Relaxed structures from a DFT study of these cases:
- bis(cyclopentadienyl)ruthenium adsorbed on a full inhibitor layer of aniline (bound by aniline → C6H6N* + ½ H2; 5.4 per nm²) on bare Cu(111)
- the reaction RuCp2 → C10H9Ru* + H* (by C-H scission; RuCp2 = bis(cyclopentadienyl)ruthenium) at a full inhibitor layer of aniline (bound by aniline → C6H6N* + ½ H2; 5.4 per nm²) on bare Cu(111)
- the reaction [C6H6N]* + RuCp2 → C5H5* + [C6H6N]Ru(C5H5) (RuCp2 = bis(cyclopentadienyl)ruthenium) at a full inhibitor layer of aniline (bound by aniline → C6H6N* + ½ H2; 5.4 per nm²) on bare Cu(111)
- bis(cyclopentadienyl)ruthenium adsorbed on a full inhibitor layer of aniline (bound by aniline → C6H6N* + ½ H2; 5.4 per nm²), less one molecule per cell, on bare Cu(111)
- the reaction RuCp2 → C10H9Ru* + H* (by C-H scission; RuCp2 = bis(cyclopentadienyl)ruthenium) at a full inhibitor layer of aniline (bound by aniline → C6H6N* + ½ H2; 5.4 per nm²), less one molecule per cell, on bare Cu(111)
- the reaction [C6H6N]* + RuCp2 → C5H5* + [C6H6N]Ru(C5H5) (RuCp2 = bis(cyclopentadienyl)ruthenium) at a full inhibitor layer of aniline (bound by aniline → C6H6N* + ½ H2; 5.4 per nm²), less one molecule per cell, on bare Cu(111)

They can include metastable forms and reference structures, such as a clean host or a free molecule. Learned potentials proposed many of the starting structures, and made any amorphous part.

A slab (C58Cu108H58N8Ru), relaxed in r2SCAN+rVV10 with the first 54 atoms held:
233
Lattice="13.0813 0 0 -6.5407 11.3288 0 0 0 30" pbc="T T F"
Cu 2.907 0 6
Cu 7.267 0 6
Cu 11.628 0 6
Cu 0.727 1.259 6
Cu 5.087 1.259 6
Cu 9.448 1.259 6
Cu -1.454 2.518 6
Cu 2.907 2.518 6
Cu 7.267 2.518 6
Cu 0.727 3.776 6
Cu 5.087 3.776 6
Cu 9.448 3.776 6
Cu -1.454 5.035 6
Cu 2.907 5.035 6
Cu 7.267 5.035 6
Cu -3.634 6.294 6
Cu 0.727 6.294 6
Cu 5.087 6.294 6
Cu -1.454 7.553 6
Cu 2.907 7.553 6
Cu 7.267 7.553 6
Cu -3.634 8.811 6
Cu 0.727 8.811 6
Cu 5.087 8.811 6
Cu -5.814 10.07 6
Cu -1.453 10.07 6
Cu 2.907 10.07 6
Cu 1.454 0 8.056
Cu 5.814 0 8.056
Cu 10.174 0 8.056
Cu -0.727 1.259 8.056
Cu 3.634 1.259 8.056
Cu 7.994 1.259 8.056
Cu 1.454 2.518 8.056
Cu 5.814 2.518 8.056
Cu 10.174 2.518 8.056
Cu -0.727 3.776 8.056
Cu 3.634 3.776 8.056
Cu 7.994 3.776 8.056
Cu -2.907 5.035 8.056
Cu 1.454 5.035 8.056
Cu 5.814 5.035 8.056
Cu -0.727 6.294 8.056
Cu 3.634 6.294 8.056
Cu 7.994 6.294 8.056
Cu -2.907 7.553 8.056
Cu 1.454 7.553 8.056
Cu 5.814 7.553 8.056
Cu -5.087 8.811 8.056
Cu -0.727 8.811 8.056
Cu 3.634 8.811 8.056
Cu -2.907 10.07 8.056
Cu 1.454 10.07 8.056
Cu 5.814 10.07 8.056
Cu 8.68 0.004 10.065
Cu 6.527 1.21 10.092
Cu 2.171 1.28 10.142
Cu 10.897 1.257 10.099
Cu 4.347 2.501 10.085
Cu 8.714 2.521 10.085
Cu 6.49 3.749 10.094
Cu 10.894 3.745 10.09
Cu 2.183 3.778 10.108
Cu 0.016 5.045 10.077
Cu 4.328 5.006 10.132
Cu 8.744 4.996 10.13
Cu -2.226 6.277 10.093
Cu 2.193 6.319 10.119
Cu 6.561 6.274 10.088
Cu 0.026 7.546 10.129
Cu 4.37 7.541 10.079
Cu -2.193 8.793 10.071
Cu 2.172 8.801 10.078
Cu -0.041 10.045 10.133
Cu 4.386 10.041 10.065
Cu -4.354 10.056 10.115
Cu -6.519 11.32 10.099
Cu -2.23 11.307 10.128
Cu -0.023 2.473 10.162
Cu 8.721 7.544 10.154
Cu 6.539 8.746 10.168
Cu -1.432 5.036 12.021
Cu -1.44 7.5 12.032
Cu 2.918 10.161 11.977
Cu 11.632 0.009 12.064
Cu 5.085 1.215 12.067
Cu 9.416 1.226 12.085
Cu 7.254 2.445 12.066
Cu 0.715 3.76 12.071
Cu 7.254 4.926 12.054
Cu 5.123 6.25 12.053
Cu 3.026 7.665 12.129
Cu 7.261 10.015 12.077
Cu 2.823 0.076 12.208
Cu -1.453 2.532 12.242
Cu 2.955 2.602 12.166
Cu 5.113 3.739 12.238
Cu 9.43 3.663 12.233
Cu 2.852 5.161 12.174
Cu 9.434 6.212 12.24
Cu 0.708 6.3 12.234
Cu -3.617 8.791 12.172
Cu 0.792 8.801 12.178
Cu 5.151 8.821 12.235
Cu -1.555 10.033 12.156
Cu 0.676 11.308 12.239
Cu 0.692 1.239 12.292
Cu 7.275 7.435 12.295
N 3.944 3.309 13.815
N 1.906 5.984 13.812
N 3.885 8.611 13.773
N -2.625 9.373 13.836
N 0.545 10.058 13.769
N 1.825 0.755 13.898
N 10.76 3.302 13.861
H 7.297 4.22 13.946
N 8.368 6.743 13.89
H -1.52 6.876 13.925
H 2.344 6.875 14.043
H 3.392 9.485 13.971
H -0.359 9.623 13.961
H 3.492 4.187 14.067
H -2.348 4.306 14.052
H 7.132 9.675 14.096
H 5.098 0.864 14.249
H 2.285 1.615 14.192
H 0.771 3.561 14.237
H -4.308 7.606 14.247
H -3.062 10.226 14.182
H 5.129 6.267 14.343
H 11.607 0.781 14.373
H 8.345 0.968 14.552
C 7.601 4.632 14.916
C -1.687 7.354 14.898
C 4.324 2.728 15.035
C 1.562 5.408 15.041
C 8.141 5.919 15.004
C 4.283 8.134 15.032
C -2.254 8.632 14.973
C -5.63 10.118 15.047
C 1.527 0.044 15.069
C 4.911 1.464 15.145
C 10.894 2.681 15.111
C 0.988 4.139 15.14
C 1.064 10.34 15.05
C 4.899 6.894 15.208
C 8.204 0.236 15.346
C 11.374 1.373 15.26
H 7.004 2.842 15.913
H -0.915 5.651 15.931
H 0.386 8.476 15.872
C 7.419 3.834 16.033
C -1.347 6.637 16.033
H 3.573 9.891 16.045
H 6.763 8.427 16.147
C 0.838 9.434 16.096
C 4.091 3.446 16.218
H 3.621 4.418 16.159
H 10.232 4.418 16.183
C 1.822 6.111 16.229
H 2.272 7.093 16.178
C 4.027 8.916 16.169
C 7.224 9.401 16.209
C 1.884 0.563 16.327
C 10.622 3.413 16.277
C 8.477 6.374 16.29
C -2.466 9.158 16.255
C 5.269 0.958 16.388
H 2.371 1.529 16.381
H 0.237 2.618 16.428
C 0.678 3.6 16.377
H -4.183 7.363 16.401
H -2.915 10.138 16.351
C 11.615 0.847 16.519
C 5.217 6.446 16.481
H -0.819 11.308 16.452
H 5.694 5.485 16.595
H 5.471 11.174 16.604
C 8.504 0.567 16.659
H 8.913 1.544 16.869
C 7.749 4.307 17.299
C -1.561 7.176 17.296
C 4.474 2.95 17.449
C 8.278 5.586 17.414
C -2.126 8.44 17.393
C 4.336 8.457 17.438
C 1.148 9.767 17.404
C -5.503 9.93 17.447
C 5.071 1.699 17.547
C 10.866 2.883 17.534
C 0.923 4.311 17.548
C 1.506 5.568 17.464
C -4.911 11.186 17.495
C 4.929 7.211 17.605
C 11.377 1.597 17.666
C 1.705 11.009 17.696
H 7.599 3.678 18.169
H -1.297 6.61 18.18
H 0.945 9.052 18.193
H 4.314 3.559 18.333
H 4.116 9.088 18.292
H 1.924 0.287 18.448
H 10.658 3.49 18.409
H 8.554 5.985 18.385
H 1.714 6.142 18.36
H -2.317 8.871 18.367
H 7.383 9.364 18.35
H 5.388 1.311 18.506
H 0.648 3.887 18.506
H 11.582 1.176 18.643
H 5.183 6.841 18.592
H 1.935 11.286 18.718
H 2.404 2.498 19.165
H -2.21 10.837 19.157
C 2.273 2.42 20.233
C -2.351 10.713 20.219
H -4.248 9.53 20.34
H 0.371 1.257 20.425
C -3.437 10.029 20.848
C 1.196 1.762 20.903
H 4.052 3.517 21.04
H 5.955 0.453 21.092
C 3.147 2.959 21.226
C -1.496 11.222 21.244
Ru 3.073 0.795 21.434
C 1.406 1.891 22.311
C -3.256 10.119 22.262
C 2.612 2.632 22.511
C -2.056 10.856 22.507
H -3.907 9.7 23.013
H 0.764 1.504 23.087
H 3.041 2.9 23.464
H -1.644 11.092 23.476

A slab (C58Cu108H58N8Ru), relaxed in r2SCAN+rVV10 with the first 54 atoms held:
233
Lattice="13.0813 0 0 -6.5407 11.3288 0 0 0 30" pbc="T T F"
Cu 2.907 0 6
Cu 7.267 0 6
Cu 11.628 0 6
Cu 0.727 1.259 6
Cu 5.087 1.259 6
Cu 9.448 1.259 6
Cu -1.454 2.518 6
Cu 2.907 2.518 6
Cu 7.267 2.518 6
Cu 0.727 3.776 6
Cu 5.087 3.776 6
Cu 9.448 3.776 6
Cu -1.454 5.035 6
Cu 2.907 5.035 6
Cu 7.267 5.035 6
Cu -3.634 6.294 6
Cu 0.727 6.294 6
Cu 5.087 6.294 6
Cu -1.454 7.553 6
Cu 2.907 7.553 6
Cu 7.267 7.553 6
Cu -3.634 8.811 6
Cu 0.727 8.811 6
Cu 5.087 8.811 6
Cu -5.814 10.07 6
Cu -1.453 10.07 6
Cu 2.907 10.07 6
Cu 1.454 0 8.056
Cu 5.814 0 8.056
Cu 10.174 0 8.056
Cu -0.727 1.259 8.056
Cu 3.634 1.259 8.056
Cu 7.994 1.259 8.056
Cu 1.454 2.518 8.056
Cu 5.814 2.518 8.056
Cu 10.174 2.518 8.056
Cu -0.727 3.776 8.056
Cu 3.634 3.776 8.056
Cu 7.994 3.776 8.056
Cu -2.907 5.035 8.056
Cu 1.454 5.035 8.056
Cu 5.814 5.035 8.056
Cu -0.727 6.294 8.056
Cu 3.634 6.294 8.056
Cu 7.994 6.294 8.056
Cu -2.907 7.553 8.056
Cu 1.454 7.553 8.056
Cu 5.814 7.553 8.056
Cu -5.087 8.811 8.056
Cu -0.727 8.811 8.056
Cu 3.634 8.811 8.056
Cu -2.907 10.07 8.056
Cu 1.454 10.07 8.056
Cu 5.814 10.07 8.056
Cu 8.681 0 10.06
Cu 6.529 1.207 10.084
Cu 2.171 1.28 10.132
Cu 10.896 1.252 10.094
Cu 4.346 2.499 10.079
Cu 8.715 2.521 10.083
Cu 6.488 3.746 10.088
Cu 10.893 3.743 10.086
Cu 2.181 3.778 10.103
Cu 0.014 5.043 10.073
Cu 4.325 5.004 10.128
Cu 8.744 4.993 10.128
Cu -2.228 6.275 10.09
Cu 2.191 6.317 10.117
Cu 6.56 6.27 10.084
Cu 0.024 7.544 10.127
Cu 4.367 7.539 10.075
Cu -2.195 8.788 10.067
Cu 2.17 8.798 10.078
Cu -0.041 10.041 10.127
Cu 4.385 10.036 10.064
Cu -4.354 10.051 10.109
Cu -6.521 11.316 10.093
Cu -2.231 11.302 10.118
Cu -0.025 2.47 10.15
Cu 8.719 7.54 10.151
Cu 6.536 8.741 10.162
Cu 5.084 1.214 12.049
Cu 7.253 4.923 12.046
Cu -1.434 5.04 12.018
Cu 5.121 6.25 12.043
Cu -1.444 7.498 12.031
Cu 2.917 10.158 11.977
Cu 11.631 0.007 12.061
Cu 9.413 1.222 12.076
Cu 7.253 2.444 12.058
Cu 0.713 3.759 12.056
Cu 3.026 7.665 12.129
Cu -1.559 10.028 12.144
Cu 7.258 10.011 12.065
Cu 2.822 0.073 12.188
Cu -1.455 2.531 12.229
Cu 2.954 2.607 12.157
Cu 5.108 3.74 12.231
Cu 9.43 3.662 12.235
Cu 2.843 5.166 12.176
Cu 9.432 6.214 12.241
Cu 0.702 6.301 12.233
Cu -3.618 8.787 12.171
Cu 0.786 8.799 12.179
Cu 5.151 8.818 12.234
Cu 0.674 11.306 12.229
Cu 0.69 1.238 12.271
Cu 7.277 7.433 12.295
N 3.939 3.321 13.809
N 10.759 3.328 13.841
N 1.884 5.998 13.819
N 3.892 8.605 13.778
N -2.63 9.375 13.836
N 0.54 10.06 13.761
N 1.833 0.748 13.868
H 7.274 4.244 13.911
N 8.371 6.75 13.896
H -2.321 4.332 14.035
H -1.518 6.884 13.982
H 2.328 6.887 14.046
H 3.402 9.479 13.977
H -0.37 9.642 13.961
H 3.486 4.196 14.072
H 7.2 9.633 14.107
H 5.104 0.879 14.203
H 2.286 1.613 14.156
H 0.703 3.597 14.249
H -3.066 10.234 14.166
H 5.13 6.256 14.348
H -4.298 7.606 14.261
H 11.585 0.798 14.358
H 8.341 0.971 14.541
C 7.588 4.631 14.887
C -1.69 7.378 14.944
C 1.523 0.057 15.047
C 4.318 2.723 15.022
C 8.139 5.912 15
C 4.294 8.128 15.036
C -2.264 8.655 14.989
C 1.073 10.338 15.038
C 4.91 1.461 15.108
C 10.889 2.705 15.093
C 1.55 5.42 15.05
C -5.61 10.118 15.05
C 11.357 1.394 15.243
C 0.957 4.16 15.152
C 4.907 6.886 15.212
C 8.208 0.237 15.334
H 6.979 2.822 15.841
H 0.412 8.468 15.857
C 7.402 3.807 15.984
H -0.903 5.711 16.026
H 3.587 9.885 16.049
C -1.342 6.697 16.099
C 0.86 9.427 16.081
C 4.076 3.416 16.218
H 3.6 4.386 16.176
H 10.242 4.449 16.16
C 1.84 6.11 16.239
H 2.296 7.09 16.187
H 6.778 8.457 16.194
C 4.041 8.91 16.173
C 7.22 9.443 16.233
C 1.845 0.622 16.292
C 5.273 0.934 16.34
H 2.323 1.592 16.324
C 10.623 3.441 16.257
C 8.479 6.338 16.296
C -2.485 9.211 16.259
H -2.946 10.188 16.329
H 0.227 2.633 16.442
C 0.68 3.609 16.391
H -4.172 7.322 16.429
H -0.805 11.289 16.388
C 11.591 0.867 16.503
C 5.228 6.438 16.485
C 8.507 0.569 16.647
H 5.697 5.474 16.599
H 5.437 11.191 16.589
H 8.906 1.55 16.858
C 7.741 4.248 17.258
C -1.548 7.274 17.347
C 4.451 2.893 17.443
C 8.28 5.52 17.4
C -2.126 8.535 17.415
C 4.355 8.453 17.442
C 1.175 9.76 17.388
C 5.064 1.649 17.514
C 10.861 2.911 17.515
C 1.562 5.553 17.477
C -5.568 10.03 17.46
C -4.991 11.294 17.476
C 11.36 1.621 17.65
C 0.98 4.294 17.564
C 4.948 7.207 17.609
C 1.72 11.006 17.683
H 7.59 3.603 18.115
H -1.258 6.739 18.244
H 0.988 9.035 18.173
H 4.269 3.474 18.341
H 4.139 9.086 18.295
H 1.775 0.455 18.417
H 10.654 3.521 18.389
H 8.562 5.881 18.382
H 1.808 6.115 18.371
H -2.313 8.996 18.379
H 7.274 9.516 18.382
H 5.389 1.24 18.462
H 0.757 3.845 18.524
H 11.565 1.2 18.627
H 5.206 6.838 18.595
H 1.949 11.285 18.705
H -4.472 7.957 19.121
H -2.755 11.121 19.202
C -4.345 7.848 20.186
H -0.628 9.836 20.238
H -2.446 6.673 20.345
C -2.55 10.982 20.251
C -3.266 7.174 20.836
C -1.423 10.299 20.803
H 6.954 8.915 21.025
H 2.268 0.685 21.243
C 7.864 8.36 21.195
C 3.186 0.125 21.333
Ru -3.253 9.278 21.411
C -3.469 7.272 22.246
C -1.533 10.345 22.226
C 8.406 8.005 22.469
C -2.726 11.059 22.554
H -0.834 9.921 22.931
H -2.828 6.86 23.01
H 7.978 8.244 23.43
H -3.087 11.268 23.549

A slab (C48Cu108H48N8), relaxed in r2SCAN+rVV10 with the first 54 atoms held:
212
Lattice="13.0813 0 0 -6.5407 11.3288 0 0 0 27.5" pbc="T T F"
Cu 2.907 0 6
Cu 7.267 0 6
Cu 11.628 0 6
Cu 0.727 1.259 6
Cu 5.087 1.259 6
Cu 9.448 1.259 6
Cu -1.454 2.518 6
Cu 2.907 2.518 6
Cu 7.267 2.518 6
Cu 0.727 3.776 6
Cu 5.087 3.776 6
Cu 9.448 3.776 6
Cu -1.454 5.035 6
Cu 2.907 5.035 6
Cu 7.267 5.035 6
Cu -3.634 6.294 6
Cu 0.727 6.294 6
Cu 5.087 6.294 6
Cu -1.454 7.553 6
Cu 2.907 7.553 6
Cu 7.267 7.553 6
Cu -3.634 8.811 6
Cu 0.727 8.811 6
Cu 5.087 8.811 6
Cu -5.814 10.07 6
Cu -1.453 10.07 6
Cu 2.907 10.07 6
Cu 1.454 0 8.055
Cu 5.814 0 8.055
Cu 10.174 0 8.055
Cu -0.727 1.259 8.055
Cu 3.634 1.259 8.055
Cu 7.994 1.259 8.055
Cu 1.454 2.518 8.055
Cu 5.814 2.518 8.055
Cu 10.174 2.518 8.055
Cu -0.727 3.776 8.055
Cu 3.634 3.776 8.055
Cu 7.994 3.776 8.055
Cu -2.907 5.035 8.055
Cu 1.454 5.035 8.055
Cu 5.814 5.035 8.055
Cu -0.727 6.294 8.055
Cu 3.634 6.294 8.055
Cu 7.994 6.294 8.055
Cu -2.907 7.553 8.055
Cu 1.454 7.553 8.055
Cu 5.814 7.553 8.055
Cu -5.087 8.811 8.055
Cu -0.727 8.811 8.055
Cu 3.634 8.811 8.055
Cu -2.907 10.07 8.055
Cu 1.454 10.07 8.055
Cu 5.814 10.07 8.055
Cu 6.526 6.268 10.043
Cu 8.733 0.014 10.073
Cu 6.536 1.247 10.052
Cu 10.897 1.241 10.103
Cu 2.181 1.277 10.106
Cu -0.032 2.458 10.147
Cu 4.348 2.501 10.091
Cu 8.733 2.496 10.08
Cu -2.163 3.756 10.116
Cu 2.162 3.765 10.113
Cu 6.494 3.756 10.11
Cu -0.03 5.038 10.128
Cu 4.301 4.988 10.136
Cu 8.733 5.051 10.082
Cu 2.171 6.312 10.138
Cu -4.341 7.533 10.121
Cu -0.023 7.519 10.136
Cu 4.361 7.537 10.089
Cu -2.222 8.806 10.134
Cu 2.18 8.784 10.069
Cu -0.032 10.042 10.084
Cu 4.393 10.027 10.075
Cu -4.374 10.083 10.097
Cu -6.516 11.304 10.098
Cu -2.191 11.29 10.129
Cu -2.182 6.298 10.167
Cu 6.545 8.816 10.156
Cu 9.386 3.774 12.024
Cu 5.105 6.213 12.031
Cu 7.248 7.401 12.032
Cu 2.907 10.114 12.005
Cu 5.115 11.248 12.028
Cu 0.751 11.324 12.043
Cu 2.969 0.072 12.119
Cu 5.171 1.215 12.062
Cu 7.289 2.485 12.085
Cu 0.659 3.725 12.061
Cu 7.26 4.97 12.084
Cu 0.796 8.815 12.064
Cu -3.823 8.855 12.128
Cu 0.736 1.199 12.162
Cu 9.44 1.222 12.248
Cu 2.981 2.572 12.175
Cu -1.521 4.992 12.224
Cu 2.8 5.103 12.189
Cu 0.66 6.289 12.24
Cu -1.44 7.628 12.184
Cu 2.977 7.625 12.195
Cu 5.129 8.744 12.202
Cu -1.477 10.075 12.244
Cu 11.612 2.444 12.253
Cu 5.135 3.723 12.274
Cu 9.431 6.284 12.306
H 7.247 9.624 13.143
N 1.836 0.628 13.696
N 10.473 1.938 13.83
N -1.531 8.855 13.826
N 4.012 3.228 13.859
N 1.733 5.767 13.85
H 5.145 5.859 13.941
N 4.053 8.341 13.86
H 0.819 10.138 13.907
H 0.538 3.309 14.039
N -2.677 5.764 13.969
C -5.132 9.581 13.98
H 12.377 0.024 14.051
H 5.984 1.367 14.148
H 2.196 1.412 14.237
H 9.922 2.727 14.164
H 3.456 4.027 14.164
H -1.837 6.298 14.189
H 2.177 6.628 14.169
H -2.458 8.663 14.207
H 3.659 9.221 14.183
C -4.592 10.803 14.449
H 7.916 4.848 14.526
H 7.514 7.521 14.471
C 8.017 8.433 14.787
C 0.584 9.577 14.817
C 4.961 6.326 14.913
C -0.639 8.904 14.905
C 11.812 0.214 14.966
C 10.799 1.18 14.962
C 4.403 2.552 15.028
C 0.739 3.816 14.99
C 1.324 5.089 15.008
C 4.422 7.611 14.996
C 5.434 1.606 15.062
C 9.95 5.211 15.153
C 8.634 4.758 15.339
C -3.944 10.818 15.695
H 2.32 10.312 15.808
H 5.643 4.583 15.902
C 1.431 9.698 15.906
C 5.261 5.582 16.036
C -4.4 8.465 16
H 3.008 0.42 16.063
H -0.002 2.15 16.109
H -1.228 5.462 16.15
C -0.958 8.32 16.141
H 6.452 10.182 16.128
C 5.657 10.915 16.144
H 6.621 0.285 16.25
C 10.123 1.416 16.167
H 9.292 2.108 16.163
C 3.782 2.869 16.249
C 0.426 3.143 16.163
H -1.896 7.789 16.249
C 5.816 1.006 16.256
H 3.013 3.627 16.262
C -2.25 5.117 16.267
C 1.54 5.679 16.264
H 1.984 6.667 16.31
C 4.234 8.125 16.29
H 3.85 9.124 16.407
C -3.854 9.67 16.454
H 7.259 3.712 16.627
C 8.225 4.202 16.566
H -4.349 7.574 16.616
C 1.09 9.136 17.13
C -0.11 8.441 17.23
C 10.514 0.8 17.344
C 5.032 6.087 17.311
C 5.031 11.225 17.348
C 4.163 2.267 17.438
C 0.669 3.733 17.399
C 1.217 5.012 17.437
C 4.526 7.377 17.42
H -3.355 9.71 17.415
C 5.185 1.324 17.453
C -2.644 4.582 17.469
C 9.123 4.084 17.653
Cu 8.1 5.751 18.013
H 1.744 9.246 17.988
H 5.224 5.481 18.189
H -0.398 7.979 18.168
H 9.986 1.026 18.264
H 0.438 3.197 18.312
H -1.922 4.5 18.272
H 5.352 10.746 18.264
H 5.481 0.835 18.374
H 3.65 2.541 18.353
H 1.415 5.497 18.387
H 4.332 7.811 18.397
H 8.884 3.461 18.508
H 6.642 7.52 18.92
N 7.615 7.245 18.95
H -2.841 7.132 19.261
C -4.677 8.248 19.417
C -3.277 8.089 19.534
H 6.793 9.644 19.726
C -5.214 9.502 19.793
C -2.477 9.126 19.98
H -1.406 8.974 20.067
C -4.402 10.534 20.224
C -3.022 10.363 20.322
H 1.691 0.157 20.489
H -2.389 11.169 20.67

A slab (C47Cu108H47N7), relaxed in r2SCAN+rVV10 with the first 54 atoms held:
209
Lattice="13.0813 0 0 -6.5407 11.3288 0 0 0 30" pbc="T T F"
Cu 2.907 0 6
Cu 7.267 0 6
Cu 11.628 0 6
Cu 0.727 1.259 6
Cu 5.087 1.259 6
Cu 9.448 1.259 6
Cu -1.454 2.518 6
Cu 2.907 2.518 6
Cu 7.267 2.518 6
Cu 0.727 3.776 6
Cu 5.087 3.776 6
Cu 9.448 3.776 6
Cu -1.454 5.035 6
Cu 2.907 5.035 6
Cu 7.267 5.035 6
Cu -3.634 6.294 6
Cu 0.727 6.294 6
Cu 5.087 6.294 6
Cu -1.454 7.553 6
Cu 2.907 7.553 6
Cu 7.267 7.553 6
Cu -3.634 8.811 6
Cu 0.727 8.811 6
Cu 5.087 8.811 6
Cu -5.814 10.07 6
Cu -1.453 10.07 6
Cu 2.907 10.07 6
Cu 1.454 0 8.056
Cu 5.814 0 8.056
Cu 10.174 0 8.056
Cu -0.727 1.259 8.056
Cu 3.634 1.259 8.056
Cu 7.994 1.259 8.056
Cu 1.454 2.518 8.056
Cu 5.814 2.518 8.056
Cu 10.174 2.518 8.056
Cu -0.727 3.776 8.056
Cu 3.634 3.776 8.056
Cu 7.994 3.776 8.056
Cu -2.907 5.035 8.056
Cu 1.454 5.035 8.056
Cu 5.814 5.035 8.056
Cu -0.727 6.294 8.056
Cu 3.634 6.294 8.056
Cu 7.994 6.294 8.056
Cu -2.907 7.553 8.056
Cu 1.454 7.553 8.056
Cu 5.814 7.553 8.056
Cu -5.087 8.811 8.056
Cu -0.727 8.811 8.056
Cu 3.634 8.811 8.056
Cu -2.907 10.07 8.056
Cu 1.454 10.07 8.056
Cu 5.814 10.07 8.056
Cu 6.527 6.279 10.048
Cu 8.735 0.017 10.08
Cu 6.535 1.247 10.059
Cu 10.896 1.237 10.101
Cu 2.187 1.274 10.123
Cu 4.348 2.509 10.096
Cu 8.733 2.491 10.081
Cu -2.159 3.737 10.107
Cu 2.168 3.768 10.112
Cu 6.492 3.758 10.114
Cu -0.027 5.033 10.125
Cu 4.309 4.997 10.145
Cu 8.724 5.047 10.075
Cu -2.191 6.255 10.081
Cu 2.178 6.309 10.124
Cu -4.329 7.546 10.12
Cu 0.004 7.527 10.097
Cu 4.355 7.541 10.09
Cu -2.214 8.839 10.112
Cu 2.141 8.784 10.12
Cu 6.542 8.818 10.148
Cu -0.011 10.046 10.097
Cu 4.381 10.024 10.075
Cu -4.376 10.082 10.123
Cu -6.514 11.302 10.101
Cu -2.185 11.304 10.144
Cu -0.021 2.448 10.15
Cu 9.391 3.77 12.009
Cu 7.28 7.423 12.025
Cu -1.495 7.542 11.973
Cu 2.875 10.113 12.015
Cu 5.106 11.244 12.018
Cu 7.311 0.035 12.061
Cu 5.177 1.259 12.077
Cu 7.295 2.501 12.092
Cu 0.677 3.716 12.059
Cu 7.268 4.989 12.078
Cu 5.111 6.231 12.051
Cu 3.002 0.078 12.152
Cu 0.754 1.174 12.19
Cu 11.641 2.427 12.243
Cu 2.981 2.589 12.189
Cu -1.51 4.955 12.207
Cu 2.803 5.136 12.187
Cu 0.652 6.291 12.198
Cu 2.966 7.647 12.189
Cu 5.135 8.74 12.194
Cu -3.693 8.845 12.175
Cu 0.691 8.805 12.212
Cu 9.468 1.236 12.281
Cu 5.141 3.753 12.297
Cu -3.616 6.292 12.262
Cu -1.425 10.124 12.259
H 7.241 9.623 13.098
N 1.837 0.583 13.734
N 1.723 5.862 13.826
N -0.582 9.113 13.807
N 10.531 1.952 13.851
N 3.957 3.324 13.856
N -2.503 5.768 13.859
N 4.083 8.389 13.86
C -5.141 9.535 13.932
H 0.702 3.344 14.033
H -1.346 8.473 14.026
H 5.547 11.043 14.013
H 3.43 4.158 14.114
H 5.462 6.055 14.077
H -1.692 6.333 14.107
H 2.155 6.729 14.144
H 10.038 2.781 14.177
H 3.651 9.264 14.152
H 1.547 10.722 14.239
H 5.781 1.338 14.288
H 2.201 1.35 14.295
H 8.202 4.523 14.253
H 7.488 7.458 14.332
C -4.588 10.731 14.447
C 8.011 8.349 14.678
C 11.757 0.129 14.972
C 10.96 1.279 15.002
C 0.751 3.911 14.97
C 1.248 5.219 14.979
C 5.059 6.448 15.016
C 4.381 7.686 15.032
C 0.022 9.413 15.032
C 4.276 2.684 15.066
C -3.035 5.302 15.066
C 1.141 10.25 15.136
C 5.229 1.666 15.172
C 8.791 4.682 15.158
C -3.928 10.679 15.687
C -4.392 8.305 15.884
H 3.033 0.259 16.1
H 0.094 2.223 16.098
C 0.41 3.257 16.142
H 5.714 4.746 16.088
H 6.264 9.958 16.089
C 5.649 10.849 16.142
H 2.94 3.919 16.207
C 5.236 5.709 16.156
H -1.314 5.907 16.208
C 1.33 5.869 16.222
H -1.363 8.214 16.157
C -0.49 8.856 16.216
C 10.614 1.79 16.262
H 10.011 2.683 16.314
C 3.642 3.101 16.25
C -2.311 5.48 16.258
H 1.698 6.888 16.257
C 3.973 8.171 16.271
H 3.462 9.119 16.321
C 5.519 1.097 16.404
H 7.346 3.738 16.423
C 8.284 4.277 16.387
H 8.738 7.381 16.443
C -3.829 9.485 16.379
C 1.712 10.521 16.37
H 2.558 11.193 16.422
H 6.266 0.326 16.462
H -3.318 9.478 17.336
C 11.834 0.041 17.384
C 11.042 1.183 17.43
C 0.517 3.905 17.368
C 0.973 5.219 17.395
C 4.743 6.146 17.412
C 0.091 9.121 17.446
C 3.931 2.524 17.476
C -2.839 5.11 17.483
C 4.116 7.421 17.455
C 1.201 9.957 17.536
C 4.877 1.511 17.565
C 8.987 4.511 17.563
H 4.616 5.423 18.211
H 0.252 3.386 18.281
H 1.063 5.749 18.338
Cu 5.982 7.461 18.312
H 3.534 7.725 18.321
H -0.332 8.674 18.339
H 5.626 10.882 18.289
H 10.753 1.615 18.383
H 3.409 2.878 18.358
H -2.252 5.271 18.381
H 5.119 1.049 18.515
H 8.577 4.204 18.516
H 1.657 10.177 18.494
H 8.794 7.303 18.653
H -5.455 9.744 18.651
C 7.907 7.59 19.195
C 7.286 8.875 19.195
C 7.179 6.76 20.096
C 6.187 8.823 20.103
H 7.399 5.725 20.316
H 5.517 9.638 20.331
C 6.133 7.526 20.663
H 5.399 7.17 21.37

A molecule (C11H11NRu), relaxed in r2SCAN+rVV10:
24
C11H11NRu
N 0.495 0.47 1.097
C 0.83 -0.868 0.967
C 0.362 -1.604 -0.13
C 0.692 -2.941 -0.272
C 1.494 -3.58 0.669
C 1.962 -2.858 1.761
C 1.636 -1.519 1.912
H 0.903 0.85 1.957
H -0.264 -1.101 -0.857
H 0.32 -3.492 -1.128
H 1.75 -4.625 0.553
H 2.588 -3.341 2.503
H 2.006 -0.961 2.767
Ru -0.473 1.84 0.157
C -0.778 1.592 -1.879
C -0.484 2.982 -1.659
C -1.499 3.52 -0.819
C -2.419 2.485 -0.496
C -1.985 1.282 -1.151
H -0.208 0.914 -2.497
H 0.366 3.519 -2.049
H -1.523 4.526 -0.429
H -3.281 2.582 0.145
H -2.49 0.328 -1.121
